Relaxed structures from a DFT study of the etch step (*Si)2(*SiH)SiF + HF(g) → (*Si)2SiF2 + *SiH2 (HF breaking the Si-Si dimer bond) on Si(100)-(2×1), with one H on each dimer atom

They can include metastable forms and reference structures, such as a clean host or a free molecule. Learned potentials proposed many of the starting structures, and made any amorphous part.

A slab (F2H24Si56), relaxed in r2SCAN+rVV10 with the first 32 atoms held:
82
Lattice="10.8715 0 0 0 10.8715 0 0 0 25" pbc="T T F"
H 0.806 0.806 6.005
H 6.239 0.804 6
H 1.912 1.912 6.005
H 7.35 1.914 6
H 3.524 3.524 6.005
H 8.957 3.522 6
H 4.63 4.63 6.005
H 10.068 4.632 6
H 0.804 6.239 6
H 6.242 6.242 6.005
H 7.348 7.348 6.005
H 1.914 7.35 6
H 3.522 8.957 6
H 8.959 8.959 6.005
H 4.632 10.068 6
H 10.066 10.066 6.005
Si 0 0 6.928
Si 5.436 0 6.928
Si 2.718 2.718 6.928
Si 8.154 2.718 6.928
Si 0 5.436 6.928
Si 5.436 5.436 6.928
Si 2.718 8.154 6.928
Si 8.154 8.154 6.928
Si 4.077 1.359 8.287
Si 9.513 1.359 8.287
Si 1.359 4.077 8.287
Si 6.795 4.077 8.287
Si 4.077 6.795 8.287
Si 9.513 6.795 8.287
Si 1.359 9.513 8.287
Si 6.795 9.513 8.287
Si 8.131 0.024 9.643
Si 5.46 2.694 9.644
Si 10.848 2.742 9.642
Si 8.174 5.413 9.643
Si 2.695 5.459 9.644
Si 0.024 8.13 9.643
Si 5.412 8.175 9.643
Si 2.74 10.851 9.643
Si 1.358 1.362 10.918
Si 4.08 4.078 10.919
Si 6.792 6.794 10.92
Si 9.514 9.512 10.916
Si 6.797 1.36 11.086
Si 9.51 4.077 11.082
Si 1.359 6.794 11.084
Si 4.077 9.512 11.079
Si 0.001 -0.001 12.232
Si 2.724 2.717 12.234
Si 5.441 5.429 12.242
Si 8.156 8.152 12.231
Si 8.158 2.719 12.489
Si 10.862 5.44 12.481
Si 2.717 8.157 12.482
Si 5.439 10.864 12.479
Si 9.591 1.278 13.726
Si 4.005 1.424 13.718
Si 1.415 3.994 13.72
Si 6.73 4.154 13.739
Si 4.161 6.734 13.727
Si 9.428 6.869 13.729
Si 6.872 9.43 13.72
Si 1.281 9.588 13.725
Si 2.217 0.501 14.943
Si 0.51 2.199 14.949
Si 4.946 3.199 14.939
Si 3.242 4.902 14.883
Si 10.363 8.657 14.943
Si 8.659 10.36 14.942
Si 7.647 5.945 14.969
Si 5.951 7.653 14.962
H 2.598 0.124 16.336
H 0.134 2.584 16.341
H 5.275 2.834 16.346
H 5.563 8.074 16.336
H 10.743 8.281 16.337
H 8.28 10.739 16.335
F 2.855 5.305 16.431
H 8.046 5.569 16.354
H 4.332 5.497 17.355
F 5.254 5.528 17.491

A slab (F2H24Si56), relaxed in r2SCAN+rVV10 with the first 32 atoms held:
82
Lattice="10.8715 0 0 0 10.8715 0 0 0 25" pbc="T T F"
H 0.806 0.806 6.005
H 6.239 0.804 6
H 1.912 1.912 6.005
H 7.35 1.914 6
H 3.524 3.524 6.005
H 8.957 3.522 6
H 4.63 4.63 6.005
H 10.068 4.632 6
H 0.804 6.239 6
H 6.242 6.242 6.005
H 7.348 7.348 6.005
H 1.914 7.35 6
H 3.522 8.957 6
H 8.959 8.959 6.005
H 4.632 10.068 6
H 10.066 10.066 6.005
Si 0 0 6.928
Si 5.436 0 6.928
Si 2.718 2.718 6.928
Si 8.154 2.718 6.928
Si 0 5.436 6.928
Si 5.436 5.436 6.928
Si 2.718 8.154 6.928
Si 8.154 8.154 6.928
Si 4.077 1.359 8.287
Si 9.513 1.359 8.287
Si 1.359 4.077 8.287
Si 6.795 4.077 8.287
Si 4.077 6.795 8.287
Si 9.513 6.795 8.287
Si 1.359 9.513 8.287
Si 6.795 9.513 8.287
Si 8.132 0.022 9.644
Si 5.461 2.692 9.643
Si 10.849 2.741 9.644
Si 8.176 5.413 9.641
Si 2.695 5.459 9.644
Si 0.023 8.131 9.643
Si 5.41 8.178 9.644
Si 2.739 10.852 9.643
Si 1.357 1.36 10.923
Si 4.078 4.075 10.914
Si 6.794 6.795 10.915
Si 9.515 9.514 10.92
Si 6.795 1.356 11.085
Si 9.511 4.077 11.081
Si 1.361 6.797 11.084
Si 4.072 9.515 11.082
Si 2.726 2.717 12.237
Si 5.44 5.427 12.229
Si 8.153 8.154 12.231
Si 0.007 10.864 12.241
Si 8.159 2.714 12.483
Si 10.865 5.442 12.478
Si 2.712 8.162 12.487
Si 5.435 10.866 12.485
Si 9.591 1.279 13.725
Si 3.999 1.424 13.731
Si 1.417 3.996 13.719
Si 6.727 4.149 13.723
Si 4.164 6.735 13.708
Si 9.435 6.876 13.725
Si 6.869 9.432 13.725
Si 1.281 9.584 13.747
Si 0.509 2.203 14.95
Si 4.944 3.209 14.94
Si 3.245 4.915 14.873
Si 7.652 5.939 14.942
Si 5.95 7.64 14.948
Si 8.656 10.364 14.943
Si 2.213 0.501 14.961
Si 10.356 8.661 14.957
H 0.128 2.596 16.338
H 8.031 5.558 16.334
H 5.573 8.011 16.341
H 8.272 10.746 16.334
H 2.594 0.141 16.356
H 5.288 2.871 16.352
F 2.836 5.389 16.398
F 2.633 8.01 16.357
H 10.7 8.28 16.355
H 2.672 7.095 16.548
